Relaxed surfaces of ScHfN2 (P63/mmc)

Miller indices refer to the conventional cell with roughly a = 3.1 Å, c = 10.7 Å. A slab's termination, or an adsorbate's site, needn't be the most stable one. Unless it was free, the lattice is the bulk crystal's, which may come from another functional.

A (10-10) slab (8 Hf, 16 N and 8 Sc atoms), relaxed in RPBE:
32
Lattice="3.1863 0 0 0 10.748 0 0 0 26.9576" pbc="T T F"
Hf 1.593 2.687 7.77
N 0 1.29 8.373
N 0 4.084 8.373
Sc 1.593 0.073 9.414
Sc 1.593 5.301 9.414
Hf 0 2.687 10.334
N 0 6.636 10.258
N 0 9.486 10.258
Hf 1.593 8.061 11.001
N 1.593 1.292 11.215
N 1.593 4.082 11.215
Sc 0 5.381 12.116
Sc 0 10.742 12.116
N 1.593 6.715 12.962
N 1.593 9.407 12.962
Hf 1.593 2.687 13.06
Hf 0 8.061 13.897
N 0 1.341 13.996
N 0 4.033 13.996
Sc 1.593 0.006 14.842
Sc 1.593 5.368 14.842
N 0 6.666 15.743
N 0 9.456 15.743
Hf 0 2.687 15.957
Hf 1.593 8.061 16.624
N 1.593 1.262 16.699
N 1.593 4.112 16.699
Sc 0 5.447 17.544
Sc 0 10.675 17.544
N 1.593 6.664 18.585
N 1.593 9.458 18.585
Hf 0 8.061 19.188

A (10-10) slab with H added as an adsorbate (1 H, 16 Hf, 32 N and 16 Sc atoms), relaxed in RPBE with the first 32 atoms held:
65
Lattice="6.3727 0 0 0 10.748 0 0 0 26.9576" pbc="T T F"
Hf 1.593 2.687 6.52
Hf 4.78 2.687 6.52
N 0 1.29 7.123
N 3.186 1.29 7.123
N 0 4.084 7.123
N 3.186 4.084 7.123
Sc 1.593 0.073 8.164
Sc 4.78 0.073 8.164
Sc 1.593 5.301 8.164
Sc 4.78 5.301 8.164
N 0 6.636 9.008
N 3.186 6.636 9.008
N 0 9.486 9.008
N 3.186 9.486 9.008
Hf 0 2.687 9.084
Hf 3.186 2.687 9.084
Hf 1.593 8.061 9.751
Hf 4.78 8.061 9.751
N 1.593 1.292 9.965
N 4.78 1.292 9.965
N 1.593 4.082 9.965
N 4.78 4.082 9.965
Sc 0 5.381 10.866
Sc 3.186 5.381 10.866
Sc 0 10.742 10.866
Sc 3.186 10.742 10.866
N 1.593 6.715 11.712
N 4.78 6.715 11.712
N 1.593 9.407 11.712
N 4.78 9.407 11.712
Hf 1.593 2.687 11.81
Hf 4.78 2.687 11.81
Hf 0.005 8.061 12.642
Hf 3.182 8.061 12.642
N 0.001 1.341 12.742
N 3.186 1.341 12.742
N 0.001 4.033 12.742
N 3.186 4.033 12.742
Sc 1.593 0.004 13.595
Sc 4.78 0.002 13.592
Sc 1.593 5.37 13.595
Sc 4.78 5.372 13.592
N 0.006 6.672 14.493
N 3.181 6.672 14.493
N 0.006 9.45 14.493
N 3.181 9.45 14.493
Hf 3.188 2.687 14.716
Hf 6.371 2.687 14.716
N 1.593 1.267 15.439
N 4.78 1.266 15.445
N 1.593 4.107 15.439
N 4.78 4.108 15.445
Hf 1.593 8.061 15.388
Hf 4.78 8.061 15.36
Sc 3.187 5.464 16.291
Sc 6.372 5.464 16.291
Sc 3.187 10.658 16.291
Sc 6.372 10.658 16.291
N 1.593 6.687 17.341
N 4.78 6.657 17.259
N 1.593 9.435 17.341
N 4.78 9.465 17.259
Hf 3.251 8.061 18
Hf 6.308 8.061 18
H 4.78 8.061 19.471

A (10-10) slab with H added as an adsorbate (1 H, 16 Hf, 32 N and 16 Sc atoms), relaxed in RPBE with the first 32 atoms held:
65
Lattice="6.3727 0 0 0 10.748 0 0 0 26.9576" pbc="T T F"
Hf 1.593 2.687 6.52
Hf 4.78 2.687 6.52
N 0 1.29 7.123
N 3.186 1.29 7.123
N 0 4.084 7.123
N 3.186 4.084 7.123
Sc 1.593 0.073 8.164
Sc 4.78 0.073 8.164
Sc 1.593 5.301 8.164
Sc 4.78 5.301 8.164
N 0 6.636 9.008
N 3.186 6.636 9.008
N 0 9.486 9.008
N 3.186 9.486 9.008
Hf 0 2.687 9.084
Hf 3.186 2.687 9.084
Hf 1.593 8.061 9.751
Hf 4.78 8.061 9.751
N 1.593 1.292 9.965
N 4.78 1.292 9.965
N 1.593 4.082 9.965
N 4.78 4.082 9.965
Sc 0 5.381 10.866
Sc 3.186 5.381 10.866
Sc 0 10.742 10.866
Sc 3.186 10.742 10.866
N 1.593 6.715 11.712
N 4.78 6.715 11.712
N 1.593 9.407 11.712
N 4.78 9.407 11.712
Hf 1.593 2.687 11.81
Hf 4.78 2.687 11.81
Hf 0 8.061 12.649
Hf 3.187 8.061 12.631
N 0 1.339 12.746
N 3.186 1.339 12.74
N 0 4.035 12.746
N 3.186 4.035 12.74
Sc 1.593 0.003 13.589
Sc 4.779 0.004 13.589
Sc 1.593 5.371 13.589
Sc 4.779 5.37 13.589
N 0 6.677 14.52
N 3.187 6.666 14.485
N 0 9.445 14.52
N 3.187 9.456 14.485
Hf 0 2.687 14.702
Hf 3.186 2.687 14.706
Hf 1.629 8.061 15.358
Hf 4.742 8.061 15.361
N 1.595 1.262 15.451
N 4.777 1.262 15.451
N 1.595 4.112 15.451
N 4.777 4.112 15.451
Sc 3.185 5.442 16.283
Sc 6.372 5.443 16.292
Sc 3.185 10.681 16.283
Sc 6.372 10.679 16.292
N 1.581 6.683 17.313
N 4.789 6.684 17.319
N 1.581 9.439 17.313
N 4.789 9.438 17.319
Hf 3.189 8.061 17.927
Hf 0.014 8.061 18.039
H 0.164 8.061 19.935

A (10-10) slab with S added as an adsorbate (16 Hf, 32 N, 1 S and 16 Sc atoms), relaxed in RPBE with the first 32 atoms held:
65
Lattice="6.3727 0 0 0 10.748 0 0 0 26.9576" pbc="T T F"
Hf 1.593 2.687 6.52
Hf 4.78 2.687 6.52
N 0 1.29 7.123
N 3.186 1.29 7.123
N 0 4.084 7.123
N 3.186 4.084 7.123
Sc 1.593 0.073 8.164
Sc 4.78 0.073 8.164
Sc 1.593 5.301 8.164
Sc 4.78 5.301 8.164
N 0 6.636 9.008
N 3.186 6.636 9.008
N 0 9.486 9.008
N 3.186 9.486 9.008
Hf 0 2.687 9.084
Hf 3.186 2.687 9.084
Hf 1.593 8.061 9.751
Hf 4.78 8.061 9.751
N 1.593 1.292 9.965
N 4.78 1.292 9.965
N 1.593 4.082 9.965
N 4.78 4.082 9.965
Sc 0 5.381 10.866
Sc 3.186 5.381 10.866
Sc 0 10.742 10.866
Sc 3.186 10.742 10.866
N 1.593 6.715 11.712
N 4.78 6.715 11.712
N 1.593 9.407 11.712
N 4.78 9.407 11.712
Hf 1.593 2.687 11.81
Hf 4.78 2.687 11.81
Hf 0.005 8.061 12.637
Hf 3.181 8.061 12.637
N 0 1.341 12.746
N 3.186 1.342 12.746
N 0.001 4.033 12.746
N 3.186 4.033 12.746
Sc 1.593 0.003 13.593
Sc 1.593 5.371 13.592
Sc 4.779 5.375 13.593
Sc 4.779 10.747 13.593
N 0.012 6.674 14.504
N 3.175 6.674 14.505
N 0.012 9.448 14.504
N 3.175 9.448 14.504
Hf 3.19 2.687 14.721
Hf 6.369 2.687 14.721
Hf 4.78 8.061 15.335
N 1.593 1.269 15.442
N 4.779 1.266 15.449
N 1.593 4.105 15.443
N 4.779 4.108 15.449
Hf 1.593 8.061 15.371
Sc 0.004 5.465 16.295
Sc 3.182 5.465 16.295
Sc 0.004 10.658 16.295
Sc 3.182 10.657 16.296
N 4.779 6.718 17.159
N 4.78 9.404 17.16
N 1.593 6.692 17.343
N 1.593 9.43 17.342
Hf 3.271 8.061 18.081
Hf 6.289 8.061 18.079
S 4.782 8.061 20.073
